Relaxed structures from a DFT study of dicobalt hexacarbonyl tert-butylacetylene adsorbed on β-Si3N4(0001) with 6.0 F and 6.0 NH per nm²

They can include metastable forms and reference structures, such as a clean host or a free molecule. Learned potentials proposed many of the starting structures, and made any amorphous part.

A slab (C12Co2F9H37N60O6Si45), relaxed in r2SCAN+rVV10 with the first 60 atoms held:
171
Lattice="13.1581 0 0 -6.5791 11.3953 0 0 0 32" pbc="T T F"
H 10.907 0.976 5
H 6.859 1.361 5
H 1.971 1.461 5
H 4.328 4.775 5
H 0.28 5.159 5
H 8.55 5.26 5
H -2.251 8.573 5
H 6.859 8.957 5
H 1.971 9.058 5
H 4.546 1.866 5.36
H -0.657 2.727 5.36
H 9.268 3.005 5.359
H -2.033 5.664 5.36
H 5.922 6.525 5.36
H 2.689 6.803 5.359
H 4.546 9.463 5.36
H -0.657 10.323 5.36
H -3.89 10.602 5.359
N 8.772 0 6.197
Si 10.487 0.212 6.197
Si 7.731 1.379 6.197
Si 1.52 2.207 6.197
N -0.203 2.392 6.197
N 4.609 2.426 6.197
N 8.752 2.779 6.197
N 2.193 3.798 6.197
Si 3.908 4.011 6.197
Si 1.152 5.177 6.197
Si 8.099 6.006 6.197
N -1.97 6.225 6.197
N 6.376 6.191 6.197
N 2.173 6.577 6.197
N -4.386 7.597 6.197
Si -2.672 7.809 6.197
Si 7.731 8.975 6.197
Si 1.52 9.804 6.197
N -0.203 9.989 6.197
N 4.609 10.023 6.197
N -4.406 10.375 6.197
N 4.386 0 7.649
N 10.985 1.02 7.649
N 1.97 1.372 7.649
N 6.782 1.406 7.649
Si 5.059 1.591 7.649
Si -1.152 2.42 7.649
Si 9.251 3.586 7.649
N -2.193 3.799 7.649
N 4.406 4.818 7.649
N 0.203 5.205 7.649
N 8.549 5.171 7.649
Si -1.52 5.389 7.649
Si 5.427 6.218 7.649
Si 2.672 7.384 7.649
N 4.386 7.597 7.649
N -2.173 8.617 7.649
N 1.97 8.969 7.649
N 6.782 9.003 7.649
Si 5.059 9.188 7.649
Si -1.152 10.017 7.649
Si -3.908 11.183 7.649
N 8.772 -0.001 9.105
Si 10.489 0.2 9.093
Si 7.739 1.385 9.091
Si 1.508 2.21 9.093
N -0.22 2.386 9.105
N 4.62 2.415 9.103
N 8.755 2.793 9.102
N 2.191 3.798 9.103
Si 3.908 3.998 9.086
Si 1.159 5.185 9.094
Si 8.089 6.012 9.09
N -1.959 6.215 9.105
N 6.361 6.186 9.103
N 2.177 6.593 9.105
N -4.386 7.598 9.104
Si -2.669 7.8 9.094
Si 7.738 8.983 9.094
Si 1.509 9.806 9.094
N -0.219 9.985 9.105
N 4.622 10.011 9.106
N -4.404 10.392 9.106
N 10.95 1.024 10.539
N 1.99 1.398 10.539
N 6.792 1.375 10.536
N 4.373 4.824 10.524
N 0.213 5.172 10.537
N 8.573 5.197 10.532
N -2.209 8.628 10.537
N 1.993 8.994 10.539
N 6.794 8.971 10.54
Si 5.075 1.592 10.571
Si -1.166 2.405 10.571
Si 9.243 3.603 10.567
Si -1.503 5.388 10.572
Si 5.418 6.203 10.57
Si 2.664 7.399 10.575
Si 5.077 9.184 10.575
Si -1.163 10.006 10.573
Si -3.916 11.2 10.573
N 4.385 0.005 10.676
N 10.963 3.798 10.673
N 4.387 7.594 10.676
N -0.149 2.35 11.948
N 4.612 2.507 11.948
N 8.684 2.746 11.942
N 6.442 6.145 11.945
N -1.97 6.299 11.946
N -0.143 9.957 11.947
Si 10.467 0.224 11.985
Si 7.731 1.347 11.976
Si 1.536 2.217 11.982
Si 3.871 4.031 11.961
Si 1.143 5.152 11.986
Si 8.131 6.02 11.975
N 2.108 6.542 11.951
Si -2.692 7.829 11.985
Si 7.729 8.951 11.986
Si 1.543 9.812 11.985
N 4.612 10.09 11.953
N -4.468 10.344 11.951
N 2.184 3.797 12.129
N -4.385 7.599 12.134
N 2.194 11.393 12.135
H 4.546 1.948 12.791
H -0.613 2.603 12.812
H 9.155 3.014 12.798
H -1.932 5.782 12.816
H 5.982 6.447 12.797
H 2.57 6.808 12.814
H 4.61 9.553 12.812
H -0.612 10.193 12.814
H -4.014 10.619 12.814
F 4.321 4.918 13.203
F 8.639 5.19 13.242
F 10.917 1.073 13.258
F 6.777 1.331 13.256
F 2.04 1.407 13.259
F 0.175 5.118 13.251
F -2.232 8.671 13.256
F 6.774 8.919 13.262
F 2.04 8.997 13.259
H 6.466 3.825 13.995
O 4.638 7.286 14.829
H 9.123 2.611 14.89
O 4.441 0.839 15.037
C 6.369 3.904 15.066
C 5.282 6.548 15.423
C 4.648 1.835 15.564
O 2.496 4.764 15.569
H 7.469 0.931 15.719
H 9.552 4.045 15.841
C 3.46 4.217 15.848
O 8.869 6.74 15.839
C 9.306 2.984 15.899
C 7.877 6.197 16.009
C 6.924 3.518 16.221
H 10.168 2.451 16.305
Co 4.964 3.381 16.312
Co 6.34 5.407 16.293
C 7.727 1.239 16.734
C 8.075 2.736 16.784
H 8.589 0.656 17.063
H 6.887 1.011 17.392
C 6.159 5.724 18.035
C 4.784 3.012 18.051
C 8.376 3.145 18.225
H 8.691 4.189 18.276
H 9.179 2.526 18.629
H 7.498 3.021 18.862
O 4.68 2.738 19.155
O 6.032 5.907 19.155

A slab (C12Co2F9H37N60O6Si45), relaxed in r2SCAN+rVV10 with the first 60 atoms held:
171
Lattice="13.1581 0 0 -6.5791 11.3953 0 0 0 32" pbc="T T F"
H 10.907 0.976 5
H 6.859 1.361 5
H 1.971 1.461 5
H 4.328 4.775 5
H 0.28 5.159 5
H 8.55 5.26 5
H -2.251 8.573 5
H 6.859 8.957 5
H 1.971 9.058 5
H 4.546 1.866 5.36
H -0.657 2.727 5.36
H 9.268 3.005 5.359
H -2.033 5.664 5.36
H 5.922 6.525 5.36
H 2.689 6.803 5.359
H 4.546 9.463 5.36
H -0.657 10.323 5.36
H -3.89 10.602 5.359
N 8.772 0 6.197
Si 10.487 0.212 6.197
Si 7.731 1.379 6.197
Si 1.52 2.207 6.197
N -0.203 2.392 6.197
N 4.609 2.426 6.197
N 8.752 2.779 6.197
N 2.193 3.798 6.197
Si 3.908 4.011 6.197
Si 1.152 5.177 6.197
Si 8.099 6.006 6.197
N -1.97 6.225 6.197
N 6.376 6.191 6.197
N 2.173 6.577 6.197
N -4.386 7.597 6.197
Si -2.672 7.809 6.197
Si 7.731 8.975 6.197
Si 1.52 9.804 6.197
N -0.203 9.989 6.197
N 4.609 10.023 6.197
N -4.406 10.375 6.197
N 4.386 0 7.649
N 10.985 1.02 7.649
N 1.97 1.372 7.649
N 6.782 1.406 7.649
Si 5.059 1.591 7.649
Si -1.152 2.42 7.649
Si 9.251 3.586 7.649
N -2.193 3.799 7.649
N 4.406 4.818 7.649
N 0.203 5.205 7.649
N 8.549 5.171 7.649
Si -1.52 5.389 7.649
Si 5.427 6.218 7.649
Si 2.672 7.384 7.649
N 4.386 7.597 7.649
N -2.173 8.617 7.649
N 1.97 8.969 7.649
N 6.782 9.003 7.649
Si 5.059 9.188 7.649
Si -1.152 10.017 7.649
Si -3.908 11.183 7.649
N 8.771 -0.001 9.103
Si 10.487 0.2 9.087
Si 7.738 1.386 9.094
Si 1.51 2.213 9.09
N -0.218 2.388 9.103
N 4.62 2.416 9.105
N 8.756 2.794 9.105
N 2.193 3.8 9.104
Si 3.91 4.001 9.094
Si 1.16 5.185 9.094
Si 8.088 6.008 9.094
N -1.957 6.213 9.106
N 6.36 6.186 9.105
N 2.176 6.594 9.105
N -4.386 7.596 9.105
Si -2.669 7.797 9.093
Si 7.739 8.981 9.09
Si 1.508 9.807 9.093
N -0.22 9.983 9.105
N 4.621 10.012 9.102
N -4.403 10.39 9.102
N 10.953 1.026 10.525
N 1.993 1.399 10.532
N 6.792 1.374 10.537
N 4.371 4.828 10.538
N 0.216 5.173 10.54
N 8.572 5.195 10.539
N -2.208 8.621 10.539
N 1.99 8.995 10.539
N 6.792 8.97 10.533
Si 5.076 1.59 10.572
Si -1.16 2.404 10.57
Si 9.244 3.6 10.575
Si -1.501 5.385 10.574
Si 5.416 6.207 10.573
Si 2.664 7.401 10.573
Si 5.076 9.188 10.57
Si -1.165 10.002 10.571
Si -3.915 11.2 10.566
N 4.384 0 10.673
N -2.191 3.796 10.675
N 4.385 7.6 10.675
N -0.137 2.348 11.946
N 4.611 2.5 11.946
N 6.437 6.159 11.948
N -0.148 9.948 11.948
N 4.613 10.102 11.947
N -4.476 10.343 11.941
Si 10.453 0.232 11.963
Si 7.723 1.353 11.986
Si 1.552 2.222 11.976
N 8.689 2.743 11.951
Si 3.888 4.031 11.985
Si 1.151 5.153 11.986
Si 8.123 6.013 11.985
N -1.966 6.292 11.951
N 2.111 6.546 11.951
Si -2.69 7.82 11.983
Si 7.732 8.942 11.972
Si 1.538 9.814 11.982
N 2.195 3.801 12.135
N -4.383 7.594 12.133
N 2.186 11.394 12.128
H 4.647 1.982 12.815
H -0.597 2.657 12.796
H 9.149 3.009 12.814
H -1.961 5.758 12.813
H 5.969 6.399 12.814
H 2.567 6.82 12.814
H 4.553 9.545 12.792
H -0.612 10.202 12.812
H -4.009 10.613 12.798
F 10.905 1.112 13.21
F 2.062 1.391 13.24
F 6.775 8.921 13.249
F 6.758 1.32 13.252
F 4.349 4.873 13.256
F 0.194 5.12 13.261
F 8.621 5.199 13.259
F -2.236 8.667 13.257
F 2.042 9.004 13.26
H 6.494 11.38 13.97
H -3.982 10.131 14.794
O -1.877 3.413 14.903
C 12.995 0.028 15.044
O 4.483 8.332 14.994
C -1.239 2.656 15.479
C 4.707 9.321 15.529
O 9.131 0.848 15.611
H 7.549 8.431 15.61
H 3.028 0.161 15.76
C -3.788 10.492 15.805
C 10.101 0.3 15.868
O 2.346 2.84 15.884
C 1.356 2.292 16.046
H -2.914 9.96 16.187
C -6.167 11.005 16.177
Co -0.178 1.492 16.317
Co 5.034 10.854 16.296
C 7.818 8.72 16.627
C -5.003 10.217 16.704
H -4.468 8.136 16.931
H 6.99 8.471 17.293
C 4.884 10.441 18.027
C -0.348 1.765 18.067
C -4.678 10.597 18.148
H 2.209 0.246 18.217
H -3.864 9.975 18.523
H -5.543 10.451 18.797
O 4.8 10.14 19.125
O -0.466 1.923 19.192

A slab (C12Co2F9H37N60O6Si45), relaxed in r2SCAN+rVV10 with the first 60 atoms held:
171
Lattice="13.1581 0 0 -6.5791 11.3953 0 0 0 32" pbc="T T F"
H 10.907 0.976 5
H 6.859 1.361 5
H 1.971 1.461 5
H 4.328 4.775 5
H 0.28 5.159 5
H 8.55 5.26 5
H -2.251 8.573 5
H 6.859 8.957 5
H 1.971 9.058 5
H 4.546 1.866 5.36
H -0.657 2.727 5.36
H 9.268 3.005 5.359
H -2.033 5.664 5.36
H 5.922 6.525 5.36
H 2.689 6.803 5.359
H 4.546 9.463 5.36
H -0.657 10.323 5.36
H -3.89 10.602 5.359
N 8.772 0 6.197
Si 10.487 0.212 6.197
Si 7.731 1.379 6.197
Si 1.52 2.207 6.197
N -0.203 2.392 6.197
N 4.609 2.426 6.197
N 8.752 2.779 6.197
N 2.193 3.798 6.197
Si 3.908 4.011 6.197
Si 1.152 5.177 6.197
Si 8.099 6.006 6.197
N -1.97 6.225 6.197
N 6.376 6.191 6.197
N 2.173 6.577 6.197
N -4.386 7.597 6.197
Si -2.672 7.809 6.197
Si 7.731 8.975 6.197
Si 1.52 9.804 6.197
N -0.203 9.989 6.197
N 4.609 10.023 6.197
N -4.406 10.375 6.197
N 4.386 0 7.649
N 10.985 1.02 7.649
N 1.97 1.372 7.649
N 6.782 1.406 7.649
Si 5.059 1.591 7.649
Si -1.152 2.42 7.649
Si 9.251 3.586 7.649
N -2.193 3.799 7.649
N 4.406 4.818 7.649
N 0.203 5.205 7.649
N 8.549 5.171 7.649
Si -1.52 5.389 7.649
Si 5.427 6.218 7.649
Si 2.672 7.384 7.649
N 4.386 7.597 7.649
N -2.173 8.617 7.649
N 1.97 8.969 7.649
N 6.782 9.003 7.649
Si 5.059 9.188 7.649
Si -1.152 10.017 7.649
Si -3.908 11.183 7.649
N 8.772 0.002 9.104
Si 10.489 0.204 9.094
Si 7.738 1.387 9.094
Si 1.509 2.209 9.094
N -0.219 2.389 9.105
N 4.622 2.414 9.106
N 8.755 2.796 9.105
N 2.193 3.798 9.105
Si 3.91 3.999 9.094
Si 1.16 5.183 9.091
Si 8.087 6.009 9.093
N -1.958 6.214 9.103
N 6.359 6.184 9.105
N 2.177 6.591 9.102
N 8.771 7.596 9.103
Si -2.671 7.797 9.086
Si 7.738 8.984 9.094
Si 1.51 9.81 9.089
N -0.218 9.985 9.103
N 4.621 10.013 9.104
N -4.403 10.392 9.106
N 10.95 1.031 10.537
N 1.993 1.397 10.539
N 6.794 1.375 10.54
N 4.371 4.822 10.539
N 0.213 5.174 10.536
N 8.57 5.197 10.538
N -2.206 8.623 10.524
N 1.996 8.996 10.53
N 6.793 8.971 10.537
Si 5.077 1.587 10.575
Si -1.163 2.41 10.572
Si 9.243 3.604 10.573
Si -1.503 5.391 10.572
Si 5.415 6.203 10.572
Si 2.666 7.402 10.565
Si 5.077 9.187 10.572
Si -1.16 10.001 10.569
Si -3.914 11.197 10.576
N -2.194 3.803 10.675
N 4.386 7.597 10.673
N -2.191 11.393 10.676
N -0.143 2.362 11.947
N 6.431 6.147 11.949
N -1.967 6.305 11.949
N 2.106 6.546 11.941
N -0.135 9.942 11.944
N 4.611 10.099 11.945
Si 10.467 0.234 11.984
Si 7.73 1.355 11.985
Si 1.543 2.216 11.985
N 4.611 2.493 11.953
N 8.689 2.749 11.951
Si 3.888 4.023 11.985
Si 1.152 5.148 11.977
Si 8.117 6.015 11.982
Si -2.708 7.829 11.962
Si 7.723 8.951 11.986
Si 1.554 9.82 11.972
N -4.47 10.341 11.951
N 8.774 0.004 12.131
N 2.194 3.797 12.135
N 8.764 7.595 12.129
H 4.604 1.954 12.812
H -0.611 2.598 12.814
H 9.142 3.024 12.814
H -2.024 5.75 12.795
H 5.967 6.399 12.813
H 2.581 6.811 12.795
H 4.648 9.581 12.815
H -0.593 10.244 12.796
H -4.009 10.607 12.814
F -2.258 8.714 13.205
F 2.072 8.992 13.236
F 10.927 1.076 13.255
F 6.776 1.321 13.262
F 2.04 1.401 13.259
F 4.339 4.872 13.259
F 0.201 5.138 13.258
F 8.624 5.205 13.259
F 6.756 8.917 13.252
H -0.082 7.697 13.989
O -1.997 11.144 14.77
H 2.653 6.646 14.877
O -2.05 4.724 15.12
C -0.158 7.811 15.059
C -1.319 10.438 15.366
C -1.833 5.728 15.629
O -4.041 8.59 15.616
H 1.063 4.913 15.732
O 2.259 10.765 15.699
H 3.044 8.096 15.818
C 2.829 7.029 15.883
C -3.058 8.077 15.892
C 1.293 10.187 15.903
C 0.429 7.479 16.214
Co -0.209 9.352 16.24
H 3.71 6.524 16.287
Co -1.526 7.29 16.346
C 1.316 5.239 16.742
C 1.612 6.747 16.777
H 2.2 4.688 17.07
H 0.488 4.987 17.407
C -0.366 9.707 17.977
C -1.661 6.951 18.094
C 1.91 7.182 18.211
H 2.185 8.238 18.249
H 2.74 6.598 18.614
H 1.044 7.03 18.858
O -0.476 9.913 19.095
O -1.739 6.695 19.205

A slab (C12Co2F9H37N60O6Si45), relaxed in r2SCAN+rVV10 with the first 60 atoms held:
171
Lattice="13.1581 0 0 -6.5791 11.3953 0 0 0 32" pbc="T T F"
H 10.907 0.976 5
H 6.859 1.361 5
H 1.971 1.461 5
H 4.328 4.775 5
H 0.28 5.159 5
H 8.55 5.26 5
H -2.251 8.573 5
H 6.859 8.957 5
H 1.971 9.058 5
H 4.546 1.866 5.36
H -0.657 2.727 5.36
H 9.268 3.005 5.359
H -2.033 5.664 5.36
H 5.922 6.525 5.36
H 2.689 6.803 5.359
H 4.546 9.463 5.36
H -0.657 10.323 5.36
H -3.89 10.602 5.359
N 8.772 0 6.197
Si 10.487 0.212 6.197
Si 7.731 1.379 6.197
Si 1.52 2.207 6.197
N -0.203 2.392 6.197
N 4.609 2.426 6.197
N 8.752 2.779 6.197
N 2.193 3.798 6.197
Si 3.908 4.011 6.197
Si 1.152 5.177 6.197
Si 8.099 6.006 6.197
N -1.97 6.225 6.197
N 6.376 6.191 6.197
N 2.173 6.577 6.197
N -4.386 7.597 6.197
Si -2.672 7.809 6.197
Si 7.731 8.975 6.197
Si 1.52 9.804 6.197
N -0.203 9.989 6.197
N 4.609 10.023 6.197
N -4.406 10.375 6.197
N 4.386 0 7.649
N 10.985 1.02 7.649
N 1.97 1.372 7.649
N 6.782 1.406 7.649
Si 5.059 1.591 7.649
Si -1.152 2.42 7.649
Si 9.251 3.586 7.649
N -2.193 3.799 7.649
N 4.406 4.818 7.649
N 0.203 5.205 7.649
N 8.549 5.171 7.649
Si -1.52 5.389 7.649
Si 5.427 6.218 7.649
Si 2.672 7.384 7.649
N 4.386 7.597 7.649
N -2.173 8.617 7.649
N 1.97 8.969 7.649
N 6.782 9.003 7.649
Si 5.059 9.188 7.649
Si -1.152 10.017 7.649
Si -3.908 11.183 7.649
N 8.77 -0.001 9.104
Si 10.486 0.201 9.089
Si 7.737 1.385 9.094
Si 1.51 2.212 9.091
N -0.218 2.388 9.102
N 4.62 2.415 9.105
N 8.755 2.793 9.104
N 2.193 3.799 9.105
Si 3.911 4.001 9.094
Si 1.161 5.185 9.093
Si 8.088 6.009 9.094
N -1.956 6.214 9.105
N 6.36 6.185 9.106
N 2.177 6.594 9.106
N -4.385 7.596 9.103
Si -2.669 7.798 9.093
Si 7.741 8.982 9.086
Si 1.509 9.807 9.094
N -0.22 9.983 9.106
N 4.62 10.013 9.103
N -4.403 10.391 9.103
N 10.949 1.028 10.53
N 1.992 1.397 10.535
N 6.79 1.371 10.537
N 4.372 4.826 10.539
N 0.217 5.173 10.539
N 8.572 5.196 10.537
N -2.207 8.622 10.538
N 1.991 8.995 10.54
N 6.793 8.972 10.525
Si 5.074 1.587 10.573
Si -1.164 2.406 10.565
Si 9.243 3.602 10.572
Si -1.5 5.386 10.572
Si 5.418 6.205 10.575
Si 2.666 7.402 10.575
Si 5.077 9.189 10.57
Si -1.163 10.002 10.573
Si -3.917 11.197 10.571
N -2.193 3.798 10.673
N 4.387 7.6 10.676
N -2.196 11.392 10.675
N -0.142 2.349 11.94
N 4.605 2.495 11.947
N 8.686 2.743 11.945
N -1.961 6.295 11.949
N 4.615 10.105 11.945
N -4.477 10.339 11.948
Si 10.457 0.234 11.973
Si 7.722 1.352 11.985
Si 1.546 2.224 11.975
Si 3.888 4.027 11.985
Si 1.151 5.155 11.985
Si 8.124 6.012 11.986
N 6.438 6.153 11.951
N 2.114 6.546 11.953
Si -2.689 7.821 11.982
Si 7.731 8.935 11.962
Si 1.541 9.815 11.986
N -0.146 9.95 11.951
N 8.768 0.001 12.133
N 2.193 3.801 12.135
N -4.381 7.591 12.129
H 4.633 1.97 12.814
H -0.61 2.626 12.795
H 9.117 3.033 12.815
H -1.948 5.766 12.813
H 5.977 6.419 12.814
H 2.581 6.812 12.812
H 4.58 9.555 12.796
H -0.611 10.206 12.814
H -3.966 10.566 12.794
F 10.917 1.095 13.237
F 6.741 8.884 13.207
F 6.763 1.328 13.255
F 2.034 1.405 13.256
F 4.346 4.865 13.259
F 0.19 5.122 13.258
F 8.636 5.191 13.252
F -2.241 8.664 13.259
F 2.047 9.005 13.261
H 6.568 11.296 13.979
H -0.414 2.817 14.848
O 4.532 7.946 14.816
C 6.529 11.185 15.05
O -2.998 11.085 15.078
C 4.824 8.885 15.403
O 7.792 7.436 15.614
C -3.973 10.777 15.595
H 1.882 2.294 15.684
O 9.36 0.444 15.757
H 11.296 2.439 15.799
C -0.829 2.784 15.857
C 7.753 8.546 15.883
C 3.763 11.284 15.947
C -0.032 0.477 16.197
H -0.826 3.801 16.254
Co -5.475 10.27 16.327
Co 5.237 10.391 16.263
C 0.026 1.872 16.749
C 1.483 2.361 16.697
H 1.526 3.404 17.016
H 2.117 1.772 17.361
C 5.034 10.091 18.006
C -5.091 10.334 18.07
H 11.619 1.644 18.237
C -0.486 1.927 18.187
H -0.386 2.94 18.581
H 0.08 1.255 18.834
O 4.926 9.899 19.127
O -4.816 10.402 19.177

A slab (C12Co2F9H37N60O6Si45), relaxed in r2SCAN+rVV10 with the first 60 atoms held:
171
Lattice="13.1581 0 0 -6.5791 11.3953 0 0 0 32" pbc="T T F"
H 10.907 0.976 5
H 6.859 1.361 5
H 1.971 1.461 5
H 4.328 4.775 5
H 0.28 5.159 5
H 8.55 5.26 5
H -2.251 8.573 5
H 6.859 8.957 5
H 1.971 9.058 5
H 4.546 1.866 5.36
H -0.657 2.727 5.36
H 9.268 3.005 5.359
H -2.033 5.664 5.36
H 5.922 6.525 5.36
H 2.689 6.803 5.359
H 4.546 9.463 5.36
H -0.657 10.323 5.36
H -3.89 10.602 5.359
N 8.772 0 6.197
Si 10.487 0.212 6.197
Si 7.731 1.379 6.197
Si 1.52 2.207 6.197
N -0.203 2.392 6.197
N 4.609 2.426 6.197
N 8.752 2.779 6.197
N 2.193 3.798 6.197
Si 3.908 4.011 6.197
Si 1.152 5.177 6.197
Si 8.099 6.006 6.197
N -1.97 6.225 6.197
N 6.376 6.191 6.197
N 2.173 6.577 6.197
N -4.386 7.597 6.197
Si -2.672 7.809 6.197
Si 7.731 8.975 6.197
Si 1.52 9.804 6.197
N -0.203 9.989 6.197
N 4.609 10.023 6.197
N -4.406 10.375 6.197
N 4.386 0 7.649
N 10.985 1.02 7.649
N 1.97 1.372 7.649
N 6.782 1.406 7.649
Si 5.059 1.591 7.649
Si -1.152 2.42 7.649
Si 9.251 3.586 7.649
N -2.193 3.799 7.649
N 4.406 4.818 7.649
N 0.203 5.205 7.649
N 8.549 5.171 7.649
Si -1.52 5.389 7.649
Si 5.427 6.218 7.649
Si 2.672 7.384 7.649
N 4.386 7.597 7.649
N -2.173 8.617 7.649
N 1.97 8.969 7.649
N 6.782 9.003 7.649
Si 5.059 9.188 7.649
Si -1.152 10.017 7.649
Si -3.908 11.183 7.649
N 8.771 -0.001 9.104
Si 10.488 0.201 9.092
Si 7.739 1.385 9.091
Si 1.509 2.209 9.094
N -0.219 2.385 9.104
N 4.622 2.417 9.103
N 8.754 2.794 9.103
N 2.192 3.797 9.104
Si 3.908 4 9.091
Si 1.159 5.183 9.092
Si 8.089 6.01 9.092
N -1.959 6.215 9.102
N 6.361 6.185 9.105
N 2.177 6.592 9.104
N -4.386 7.598 9.104
Si -2.669 7.8 9.093
Si 7.739 8.983 9.093
Si 1.509 9.807 9.092
N -0.219 9.984 9.106
N 4.622 10.012 9.105
N -4.403 10.393 9.105
N 10.947 1.027 10.537
N 1.99 1.397 10.541
N 6.793 1.371 10.535
N 4.368 4.829 10.534
N 0.211 5.169 10.534
N 8.574 5.197 10.534
N -2.208 8.624 10.539
N 1.996 8.996 10.535
N 6.795 8.971 10.539
Si 5.076 1.59 10.569
Si -1.167 2.406 10.568
Si 9.242 3.603 10.57
Si -1.505 5.385 10.567
Si 5.419 6.203 10.573
Si 2.665 7.4 10.57
Si 5.078 9.185 10.571
Si -1.161 10.003 10.575
Si -3.914 11.198 10.574
N 4.386 0.002 10.673
N 10.963 3.798 10.666
N 4.387 7.596 10.675
N -0.152 2.355 11.944
N 4.61 2.507 11.942
N 8.689 2.744 11.944
N 6.439 6.139 11.949
N -1.97 6.291 11.942
N 2.104 6.542 11.943
N 4.614 10.095 11.945
Si 10.466 0.228 11.982
Si 7.733 1.351 11.974
Si 1.532 2.218 11.982
Si 3.873 4.031 11.973
Si 1.141 5.151 11.98
Si 8.128 6.013 11.982
Si -2.693 7.82 11.982
Si 7.731 8.949 11.984
Si 1.546 9.812 11.982
N -0.14 9.945 11.95
N -4.463 10.339 11.95
N 2.184 3.797 12.13
N 8.771 7.595 12.133
N 2.194 11.393 12.138
H 4.586 1.962 12.794
H -0.62 2.591 12.811
H 9.119 3.028 12.817
H -1.951 5.765 12.807
H 5.973 6.36 12.82
H 2.54 6.829 12.811
H 4.636 9.569 12.81
H -0.615 10.155 12.821
H -3.968 10.585 12.801
F 4.312 4.884 13.249
F 8.646 5.195 13.248
F 2.069 8.991 13.246
F 10.929 1.062 13.259
F 6.775 1.333 13.251
F 2.014 1.414 13.271
F 0.187 5.129 13.256
F -2.228 8.644 13.263
F 6.77 8.924 13.257
O -2.314 11.371 14.244
C 4.537 0.787 15.008
O 6.431 4.265 15.038
O 8.933 2.299 15.314
C 5.855 3.369 15.444
O 0.113 9.673 15.359
C 8.191 1.7 15.943
C 0.244 10.636 15.959
Co 5.021 1.982 16.214
C 3.475 2.744 16.535
O 2.467 3.253 16.711
Co 7.015 0.749 16.892
H -3.543 10.808 16.971
H -2.143 9.732 17.076
C -2.866 10.302 17.661
C 5.274 0.862 17.806
C 5.949 2.015 17.92
C 8.072 0.235 18.189
H -3.452 9.598 18.255
H 6.196 2.796 18.621
C -2.171 11.307 18.579
H 2.696 1.262 18.652
O 2.193 11.316 19.037
H -0.565 9.924 19.079
C 3.354 0.73 19.34
C -1.291 10.557 19.59
H 2.738 0.062 19.945
H 3.826 1.458 20.001
H -1.918 9.921 20.218
H -0.751 11.253 20.235
